Relaxed structures from a DFT study of a free-standing (201) film of 8 cation layers cut from antipolar orthorhombic (Pbca) Hf0.5Zr0.5O2; indexed on a 10.0 × 5.2 × 5.1 Å cell, Hf and Zr in alternate planes, bare

They can include metastable forms, forms that only their symmetry keeps from distorting, and reference structures, such as a clean host or a free molecule. Many lattices were held, and may come from another functional. Learned potentials proposed many of the starting structures, and made any amorphous part.

A film (16 Hf, 64 O and 16 Zr atoms), relaxed in r2SCAN+rVV10:
96
Lattice="5.2385 0 0 0 14.248 0 0 0 27.9" pbc="T T F"
O 2.6 5.372 6.975
O 2.526 12.518 7.021
O 3.913 9.125 7.373
O 3.879 2.006 7.483
Hf 2.794 0.126 7.796
O 1.414 1.746 7.771
Hf 2.827 7.258 7.842
O 1.397 8.833 7.759
Zr 2.615 10.57 7.78
Zr 2.638 3.577 7.862
O 4.704 6.906 8.471
O 4.578 14.123 8.71
O 4.055 11.094 9.14
Zr 5.17 1.993 9.228
O 4.117 3.962 9.249
Zr 5.123 9.051 9.289
O 2.073 6.359 9.395
O 1.881 13.778 9.412
O 1.359 3.737 9.48
O 1.397 10.831 9.459
Hf 0.189 12.557 9.74
Hf 0.204 5.604 9.807
O 3.154 8.685 9.902
O 3.268 1.851 10.42
O 0.463 7.735 10.748
O 0.633 1.307 11.059
O 3.968 12.856 11.101
Hf 2.832 3.811 11.215
O 3.879 5.687 11.175
Hf 2.873 10.878 11.175
Zr 2.443 0.199 11.373
Zr 2.442 7.344 11.353
O 4.732 10.16 11.479
O 1.296 12.484 11.472
O 1.332 5.306 11.571
O 2.048 9.412 12.217
O 4.55 3.58 12.332
O 3.88 0.412 12.903
O 1.974 2.978 12.853
O 3.967 7.531 12.915
Zr 5.063 12.727 13.036
Hf 0.169 1.922 13.107
Zr 5.066 5.671 13.065
Hf 0.18 9.068 13.09
O 1.359 0.085 13.203
O 3.238 11.721 13.195
O 1.297 7.202 13.26
O 0.598 11.092 13.872
O 3.217 5.403 14.03
O 3.917 9.293 14.643
O 3.978 2.162 14.697
O 0.62 4.774 14.706
Hf 2.788 0.324 14.792
Hf 2.799 7.427 14.812
Zr 2.446 10.824 14.836
Zr 2.444 3.767 14.864
O 1.261 1.835 14.996
O 1.348 8.964 14.987
O 4.593 13.518 15.046
O 1.93 12.915 15.568
O 4.666 7.084 15.688
O 3.951 11.19 16.33
O 3.915 4.011 16.428
O 2.111 6.338 16.424
Zr 5.062 2.047 16.527
Zr 5.062 9.152 16.55
Hf 0.254 5.615 16.726
O 1.26 10.808 16.726
Hf 0.213 12.684 16.685
O 3.253 0.94 16.84
O 1.35 3.639 16.799
O 3.083 8.762 17.155
O 0.649 0.397 17.48
O 0.536 7.816 18.005
Hf 2.824 10.893 18.095
Hf 2.809 3.938 18.16
O 4.017 5.664 18.441
O 3.978 12.76 18.42
O 4.5 2.717 18.488
O 4.693 10.14 18.506
Zr 2.504 7.445 18.613
Zr 2.551 0.255 18.672
O 1.498 12.535 18.651
O 1.435 5.402 18.759
O 1.959 2.373 19.19
O 2.087 9.592 19.433
Zr 0.02 12.918 20.038
O 4.033 0.502 20.13
Hf 0.174 2.122 20.104
Zr 5.235 5.925 20.121
O 4.017 7.661 20.142
Hf 0.209 9.237 20.057
O 1.26 0.243 20.416
O 1.294 7.369 20.529
O 5.146 3.977 20.879
O 5.222 11.124 20.925

A film (16 Hf, 64 O and 16 Zr atoms), relaxed in r2SCAN+rVV10:
96
Lattice="5.2385 0 0 0 14.248 0 0 0 28.1" pbc="T T F"
O 2.905 12.705 7.012
O 3.81 2.065 7.613
O 3.704 9.175 7.647
O 1.238 8.99 7.712
Hf 2.828 0.185 7.898
O 1.334 1.797 7.935
Zr 2.378 10.906 7.872
O 0.533 11.683 7.865
Zr 2.457 3.507 8.115
O 1.694 5.493 8.063
O 4.245 6.378 8.194
Hf 2.572 7.522 8.306
O 4.525 14.222 8.955
Zr 5.08 9.3 9.171
O 4.004 3.878 9.426
Zr 5.078 1.951 9.46
Hf 0.153 5.549 9.542
O 3.819 11.07 9.459
O 1.882 13.751 9.491
Hf 0.18 12.494 9.674
O 1.28 3.598 9.781
O 1.409 10.623 9.847
O 1.024 7.466 9.881
O 3.462 8.181 10.011
O 3.226 1.841 10.629
O 0.616 1.266 11.248
O 3.893 5.714 11.179
O 3.963 12.833 11.252
Hf 2.82 3.838 11.35
Hf 2.833 10.936 11.369
Zr 2.432 0.124 11.481
O 1.351 5.449 11.491
Zr 2.478 7.29 11.593
O 1.256 12.486 11.566
O 4.612 9.97 11.67
O 1.97 9.286 12.23
O 4.555 3.593 12.45
O 3.871 0.404 13.048
O 1.924 3.076 12.998
O 4.017 7.51 13.034
Zr 5.083 5.616 13.102
Zr 5.06 12.756 13.112
Hf 0.169 1.911 13.233
Hf 0.17 9.113 13.294
O 1.366 0.071 13.352
O 1.264 7.19 13.372
O 3.237 11.72 13.382
O 0.62 11.104 13.989
O 3.218 5.417 14.094
O 3.965 2.181 14.819
O 0.606 4.82 14.814
O 3.895 9.293 14.807
Hf 2.794 0.327 14.928
Zr 2.426 3.794 14.986
Hf 2.805 7.418 14.95
Zr 2.442 10.849 15.023
O 1.259 1.852 15.119
O 1.36 8.963 15.155
O 4.597 13.538 15.201
O 1.939 12.928 15.744
O 4.64 7.112 15.863
O 3.912 4.044 16.546
O 2.103 6.341 16.531
O 3.955 11.198 16.497
Zr 5.055 2.065 16.65
Zr 5.056 9.163 16.724
Hf 0.207 12.714 16.832
O 1.342 3.662 16.916
Hf 0.245 5.629 16.859
O 1.253 10.823 16.894
O 3.249 0.971 16.981
O 3.081 8.79 17.346
O 0.644 0.425 17.625
O 0.544 7.833 18.159
Hf 2.805 3.962 18.281
Hf 2.821 10.913 18.263
O 4.504 2.756 18.611
O 4.006 5.691 18.581
O 3.977 12.784 18.571
O 4.694 10.161 18.68
Zr 2.547 0.281 18.81
Zr 2.506 7.469 18.788
O 1.497 12.562 18.81
O 1.428 5.422 18.886
O 1.96 2.403 19.318
O 2.085 9.623 19.614
Hf 0.173 2.153 20.229
Hf 0.209 9.271 20.233
Zr 0.018 12.952 20.188
O 4.03 0.538 20.263
Zr 5.235 5.945 20.257
O 4.022 7.685 20.306
O 1.256 0.28 20.558
O 1.299 7.383 20.68
O 5.147 4.003 21.015
O 5.219 11.161 21.088

A film (16 Hf, 64 O and 16 Zr atoms), relaxed in r2SCAN+rVV10:
96
Lattice="5.2385 0 0 0 14.248 0 0 0 28" pbc="T T F"
O 4.861 0.196 6.99
O 4.064 3.886 7.564
O 4.128 10.983 7.624
O 1.386 10.84 7.691
Zr 5.03 1.963 7.8
O 2.013 13.605 7.792
O 1.317 3.612 7.886
Hf 0.225 12.673 7.859
O 0.908 7.259 7.992
Hf 0.193 5.294 8.087
O 3.586 8.192 8.112
Zr 0.05 9.334 8.222
O 3.313 1.824 8.884
Hf 2.786 11.079 9.198
O 0.679 1.318 9.449
Hf 2.808 3.77 9.391
O 3.881 5.677 9.365
O 4.021 12.849 9.385
Zr 2.49 7.346 9.481
Zr 2.432 0.086 9.573
O 1.364 5.382 9.734
O 1.606 9.295 9.85
O 1.209 12.407 9.769
O 4.391 9.949 9.96
O 4.595 3.628 10.599
O 3.99 7.526 11.139
O 3.908 0.398 11.203
O 1.974 3.07 11.163
Zr 5.054 5.634 11.319
Zr 5.03 12.735 11.308
Hf 0.2 1.923 11.415
O 1.369 0.056 11.507
O 1.291 7.26 11.454
Hf 0.163 9.077 11.537
O 3.209 11.721 11.523
O 0.626 11.062 12.162
O 3.256 5.424 12.375
Hf 2.807 0.329 13.032
O 4 2.188 12.98
O 0.651 4.845 12.979
Hf 2.799 7.426 13.038
O 3.872 9.299 12.963
Zr 2.465 3.719 13.164
Zr 2.469 10.918 13.214
O 1.264 1.854 13.283
O 1.379 8.987 13.296
O 4.565 13.475 13.335
O 1.96 12.931 13.889
O 4.621 7.176 14.03
O 1.993 6.612 14.717
O 3.909 3.99 14.774
O 3.977 11.11 14.755
Zr 5.079 2.122 14.865
Hf 0.212 5.583 14.937
Zr 5.073 9.216 14.898
Hf 0.194 12.647 14.961
O 3.237 1.074 15.099
O 1.377 3.658 15.078
O 1.271 10.783 15.099
O 0.652 0.442 15.687
O 3.179 8.931 15.736
O 3.92 12.97 16.431
O 3.954 5.82 16.481
O 0.476 8.069 16.469
Hf 2.815 3.885 16.592
Hf 2.822 10.954 16.648
Zr 2.431 0.267 16.752
Zr 2.38 7.462 16.783
O 1.382 12.596 16.821
O 1.291 5.442 16.852
O 4.559 2.752 16.952
O 4.753 10.515 17.279
O 1.933 2.255 17.548
O 2.058 9.599 18.017
Zr 5.065 5.76 18.223
Zr 5.057 12.707 18.206
O 3.904 0.353 18.51
O 3.315 4.574 18.544
O 3.88 7.525 18.526
O 3.161 11.933 18.602
O 1.149 0.131 18.75
Hf 0.102 2.074 18.743
Hf 0.14 9.255 18.749
O 1.207 7.238 18.84
O 0.634 4.173 19.268
O 0.544 11.381 19.538
Hf 2.624 0.54 20.098
O 3.834 2.329 20.183
Zr 2.453 3.962 20.186
Hf 2.648 7.752 20.166
O 3.855 9.477 20.235
Zr 2.443 11.087 20.199
O 1.363 2.07 20.494
O 1.339 9.183 20.602
O 2.743 5.859 20.946
O 2.684 13.017 21.01
